Relaxed crystal structures

V4Be2C5 (R-3m), relaxed in r2SCAN:
{"group": "R-3m", "cell": {"a": 2.928, "c": 37.498}, "sites": [["C", "3a", 0, 0, 0], ["V", "6c", 0, 0, 0.3636], ["C", "6c", 0, 0, 0.7326], ["V", "6c", 0, 0, 0.4335], ["C", "6c", 0, 0, 0.134], ["Be", "6c", 0, 0, 0.8152]]}

V4Be2C5 (P-3m1), no spin, relaxed in r2SCAN:
{"group": "P-3m1", "cell": {"a": 2.953, "c": 12.102}, "sites": [["C", "1a", 0, 0, 0], ["V", "2d", "2/3", "1/3", 0.1021], ["C", "2d", "1/3", "2/3", 0.1965], ["V", "2c", 0, 0, 0.2913], ["C", "2d", "2/3", "1/3", 0.3998], ["Be", "2d", "1/3", "2/3", 0.4449]]}

Sc2Al4C5 (R-3m), relaxed in r2SCAN:
{"group": "R-3m", "cell": {"a": 3.34, "c": 40.637}, "sites": [["C", "3a", 0, 0, 0], ["Sc", "6c", 0, 0, 0.3665], ["C", "6c", 0, 0, 0.7343], ["Al", "6c", 0, 0, 0.0877], ["C", "6c", 0, 0, 0.1362], ["Al", "6c", 0, 0, 0.8104]]}

Ti2Al4C5 (R-3m), relaxed in r2SCAN:
{"group": "R-3m", "cell": {"a": 3.244, "c": 39.568}, "sites": [["C", "3a", 0, 0, 0], ["Ti", "6c", 0, 0, 0.364], ["C", "6c", 0, 0, 0.7294], ["Al", "6c", 0, 0, 0.0856], ["C", "6c", 0, 0, 0.1345], ["Al", "6c", 0, 0, 0.8098]]}

Sc2Be4C5 (C2/m), relaxed in r2SCAN:
{"group": "C2/m", "cell": {"a": 5.602, "b": 3.208, "c": 11.283, "beta": 94.07}, "sites": [["C", "2a", 0, 0, 0], ["Be", "4i", 0.6741, 0, 0.0553], ["Be", "4i", 0.0218, 0, 0.165], ["C", "4i", 0.6979, 0, 0.219], ["Sc", "4i", 0.3768, 0, 0.3308], ["C", "4i", 0.0777, 0, 0.4627]]}

Sc2Be4C5 (P-3m1), no spin, relaxed in r2SCAN:
{"group": "P-3m1", "cell": {"a": 3.209, "c": 11.733}, "sites": [["C", "1a", 0, 0, 0], ["Be", "2d", "1/3", "2/3", 0.0532], ["Be", "2c", 0, 0, 0.1581], ["C", "2d", "1/3", "2/3", 0.2104], ["Sc", "2d", "2/3", "1/3", 0.3175], ["C", "2c", 0, 0, 0.4473]]}

Be4Si2C5 (P-3m1), relaxed in r2SCAN:
{"group": "P-3m1", "cell": {"a": 3.057, "c": 11.474}, "sites": [["C", "1a", 0, 0, 0], ["Be", "2d", "1/3", "2/3", 0.0585], ["Be", "2c", 0, 0, 0.1664], ["C", "2d", "1/3", "2/3", 0.2106], ["Si", "2d", "1/3", "2/3", 0.3662], ["C", "2c", 0, 0, 0.4339]]}

Ti4Be2C5 (R-3m), relaxed in r2SCAN:
{"group": "R-3m", "cell": {"a": 3.05, "c": 38.708}, "sites": [["C", "3a", 0, 0, 0], ["Ti", "6c", 0, 0, 0.3654], ["C", "6c", 0, 0, 0.7338], ["Ti", "6c", 0, 0, 0.4354], ["C", "6c", 0, 0, 0.135], ["Be", "6c", 0, 0, 0.8164]]}

Be2Si4C5 (R3m), relaxed in r2SCAN:
{"group": "R3m", "cell": {"a": 3.071, "c": 38.714}, "sites": [["C", "3a", 0, 0, 0], ["Be", "3a", 0, 0, 0.3371], ["Be", "3a", 0, 0, 0.0416], ["C", "3a", 0, 0, 0.4054], ["Si", "3a", 0, 0, 0.7576], ["C", "3a", 0, 0, 0.8054], ["Si", "3a", 0, 0, 0.1559], ["C", "3a", 0, 0, 0.2038], ["Si", "3a", 0, 0, 0.5542], ["C", "3a", 0, 0, 0.6021], ["Si", "3a", 0, 0, 0.9529]]}

Be2B4C5 (I-4m2), relaxed in r2SCAN:
{"group": "I-4m2", "cell": {"a": 2.8, "c": 18.86}, "sites": [["C", "2a", 0, 0, 0], ["B", "4f", 0, 0.5, 0.0484], ["C", "4e", 0, 0, 0.5918], ["B", "4f", 0, 0.5, 0.641], ["C", "4e", 0, 0, 0.1902], ["Be", "2c", 0, 0.5, 0.25], ["Be", "2d", 0, 0.5, 0.75]]}

Li2Ti4C5 (P-3m1), relaxed in PBEsol:
{"group": "P-3m1", "cell": {"a": 3.085, "c": 13.13}, "sites": [["C", "1a", 0, 0, 0], ["Ti", "2d", "2/3", "1/3", 0.094], ["C", "2d", "1/3", "2/3", 0.1854], ["Ti", "2c", 0, 0, 0.2838], ["C", "2d", "2/3", "1/3", 0.3672], ["Li", "2d", "1/3", "2/3", 0.4409]]}
